Relaxed structures from a DFT study of these cases:
- Ru in place of one Al atom in the top plane of the Al-terminated Al3Ta(110) surface
- Ru in place of one Al atom 1.1 Å below the Al-terminated Al3Ta(110) surface
- Ru in place of one Al atom 4.0 Å below the Al-terminated Al3Ta(110) surface
- Ru in place of one Al atom 5.3 Å below the Al-terminated Al3Ta(110) surface

They can include metastable forms, forms that only their symmetry keeps from distorting, and reference structures, such as a clean host or a free molecule. Many lattices were held, and may come from another functional. Learned potentials proposed many of the starting structures, and made any amorphous part.

A slab (41 Al, 1 Ru and 12 Ta atoms), relaxed in rev-vdW-DF2 with the first 18 atoms held:
54
Lattice="8.5481 0 0 -4.2741 8.1571 0 0 0 24.4" pbc="T T F"
Al 2.137 1.359 5.5
Al 6.411 1.359 5.5
Al -2.137 4.079 5.5
Al 2.137 4.079 5.5
Al -2.137 6.798 5.5
Al 2.137 6.798 5.5
Ta 0 0 6.859
Al 4.274 0 6.859
Al 0 2.719 6.859
Ta 4.274 2.719 6.859
Ta 0 5.438 6.859
Al 4.274 5.438 6.859
Al 2.137 1.359 8.219
Al 6.411 1.359 8.219
Al -2.137 4.079 8.219
Al 2.137 4.079 8.219
Al -2.137 6.798 8.219
Al 2.137 6.798 8.219
Al 0.001 0.001 9.581
Ta 4.273 0 9.602
Ta -0.001 2.721 9.61
Al 4.277 2.719 9.591
Al -0.002 5.439 9.59
Ta 4.274 5.437 9.61
Al 2.132 1.362 10.94
Al 6.412 1.358 10.948
Al -2.139 6.799 10.948
Al 2.14 6.797 10.94
Al -2.138 4.079 10.955
Al 2.136 4.079 10.953
Al 4.274 0 12.308
Ta 8.547 0 12.286
Al -0.012 2.72 12.33
Ta 4.273 2.723 12.306
Ta -0.002 5.434 12.305
Al 4.285 5.437 12.329
Al 2.135 1.364 13.628
Al 2.137 6.792 13.628
Al 6.404 1.331 13.656
Al 2.136 4.08 13.655
Al 6.408 4.079 13.685
Al -2.133 6.825 13.656
Ta 4.272 0.001 15.003
Ta -0.041 2.723 15.029
Ta 4.308 5.437 15.026
Al 4.352 2.724 15.242
Al -0.076 5.436 15.24
Al 4.274 8.156 15.218
Ru -2.132 4.074 16.18
Al 2.164 1.339 16.267
Al 2.136 4.077 16.303
Al 2.11 6.817 16.266
Al 6.397 1.461 16.365
Al -2.128 6.689 16.361

A slab (41 Al, 1 Ru and 12 Ta atoms), relaxed in rev-vdW-DF2 with the first 18 atoms held:
54
Lattice="8.5481 0 0 -4.2741 8.1571 0 0 0 24.4" pbc="T T F"
Al 2.137 1.359 5.5
Al 6.411 1.359 5.5
Al -2.137 4.079 5.5
Al 2.137 4.079 5.5
Al -2.137 6.798 5.5
Al 2.137 6.798 5.5
Ta 0 0 6.859
Al 4.274 0 6.859
Al 0 2.719 6.859
Ta 4.274 2.719 6.859
Ta 0 5.438 6.859
Al 4.274 5.438 6.859
Al 2.137 1.359 8.219
Al 6.411 1.359 8.219
Al -2.137 4.079 8.219
Al 2.137 4.079 8.219
Al -2.137 6.798 8.219
Al 2.137 6.798 8.219
Al 0 0 9.578
Ta 4.274 0 9.607
Ta 0 2.718 9.606
Al 4.274 2.716 9.59
Al 0 5.442 9.59
Ta 4.274 5.439 9.606
Al 2.134 1.358 10.947
Al 6.413 1.358 10.947
Al -2.137 4.079 10.948
Al 2.137 4.078 10.948
Al -2.14 6.799 10.947
Al 2.139 6.799 10.947
Ta -0.001 0 12.291
Al 4.274 0 12.329
Al -0.001 2.735 12.319
Ta 4.273 2.703 12.308
Al 4.273 5.422 12.319
Ta -0.001 5.454 12.308
Al 2.092 1.356 13.656
Al 6.455 1.357 13.656
Al -2.138 4.078 13.655
Al 2.137 4.078 13.655
Al -2.182 6.8 13.656
Al 2.181 6.8 13.656
Ta 4.274 0 15.015
Ta 0 2.806 15.023
Ta 4.274 5.351 15.023
Ru 8.547 -0.001 15.106
Al 4.274 2.67 15.242
Al 0 5.486 15.242
Al 1.997 1.303 16.271
Al 6.551 1.303 16.272
Al -2.137 4.078 16.29
Al 2.137 4.078 16.29
Al -2.277 6.853 16.271
Al 2.277 6.853 16.272

A slab (41 Al, 1 Ru and 12 Ta atoms), relaxed in rev-vdW-DF2 with the first 18 atoms held:
54
Lattice="8.5481 0 0 -4.2741 8.1571 0 0 0 24.4" pbc="T T F"
Al 2.137 1.359 5.5
Al 6.411 1.359 5.5
Al -2.137 4.079 5.5
Al 2.137 4.079 5.5
Al -2.137 6.798 5.5
Al 2.137 6.798 5.5
Ta 0 0 6.859
Al 4.274 0 6.859
Al 0 2.719 6.859
Ta 4.274 2.719 6.859
Ta 0 5.438 6.859
Al 4.274 5.438 6.859
Al 2.137 1.359 8.219
Al 6.411 1.359 8.219
Al -2.137 4.079 8.219
Al 2.137 4.079 8.219
Al -2.137 6.798 8.219
Al 2.137 6.798 8.219
Ta 4.274 0.001 9.608
Ta 0 2.718 9.608
Al 4.274 2.725 9.584
Al 0 5.438 9.599
Ta 4.274 5.438 9.58
Al 4.274 8.151 9.584
Al 2.137 1.359 10.935
Al 6.411 1.359 10.935
Al 2.191 4.098 10.96
Al 6.357 4.098 10.96
Al -2.191 6.778 10.96
Al 2.191 6.778 10.96
Ta 0 0.023 12.294
Al 0.001 2.74 12.312
Ta 4.274 2.696 12.294
Ta -0.001 5.438 12.304
Al 0 8.136 12.312
Ru 4.275 5.44 12.461
Al 2.137 1.36 13.642
Al 6.411 1.359 13.642
Al 2.181 4.093 13.639
Al 6.368 4.092 13.639
Al -2.18 6.784 13.639
Al 2.18 6.783 13.639
Ta 4.274 0.013 15.013
Ta 0 2.706 15.013
Ta 4.274 5.438 15.09
Al 0 0.001 15.237
Al 4.274 2.719 15.236
Al 0 5.438 15.185
Al 2.137 1.359 16.291
Al 6.411 1.359 16.291
Al -2.13 4.078 16.305
Al 2.13 4.078 16.305
Al -2.13 6.798 16.305
Al 2.13 6.798 16.305

A slab (41 Al, 1 Ru and 12 Ta atoms), relaxed in rev-vdW-DF2 with the first 18 atoms held:
54
Lattice="8.5481 0 0 -4.2741 8.1571 0 0 0 24.4" pbc="T T F"
Al 2.137 1.359 5.5
Al 6.411 1.359 5.5
Al -2.137 4.079 5.5
Al 2.137 4.079 5.5
Al -2.137 6.798 5.5
Al 2.137 6.798 5.5
Ta 0 0 6.859
Al 4.274 0 6.859
Al 0 2.719 6.859
Ta 4.274 2.719 6.859
Ta 0 5.438 6.859
Al 4.274 5.438 6.859
Al 2.137 1.359 8.219
Al 6.411 1.359 8.219
Al -2.137 4.079 8.219
Al 2.137 4.079 8.219
Al -2.137 6.798 8.219
Al 2.137 6.798 8.219
Al 0.001 0.001 9.594
Ta 4.274 0 9.604
Ta 0.008 2.708 9.6
Al 4.14 2.748 9.606
Al 0.138 5.408 9.609
Ta 4.265 5.451 9.6
Al 2.138 1.413 10.95
Al 6.408 1.362 10.934
Al -2.136 4.08 10.927
Ru 2.146 4.081 10.92
Al -2.134 6.798 10.935
Al 2.136 6.748 10.953
Ta 0 0.003 12.312
Al 4.274 0.003 12.313
Ta 4.275 2.705 12.315
Al 0.127 2.751 12.29
Al 4.151 5.413 12.293
Ta -0.002 5.458 12.316
Al 6.437 1.376 13.623
Al -2.137 4.082 13.608
Al 2.136 4.083 13.566
Al -2.163 6.788 13.625
Al 2.134 1.345 13.666
Al 2.138 6.818 13.665
Ta 4.273 0.003 15.035
Ta 0.002 2.719 15.03
Ta 4.271 5.444 15.031
Al -0.001 0.003 15.216
Al 4.267 2.722 15.207
Al 0.006 5.441 15.207
Al 2.137 4.082 16.24
Al 2.132 1.358 16.302
Al 6.413 1.367 16.274
Al -2.137 4.082 16.265
Al -2.14 6.797 16.275
Al 2.14 6.805 16.301
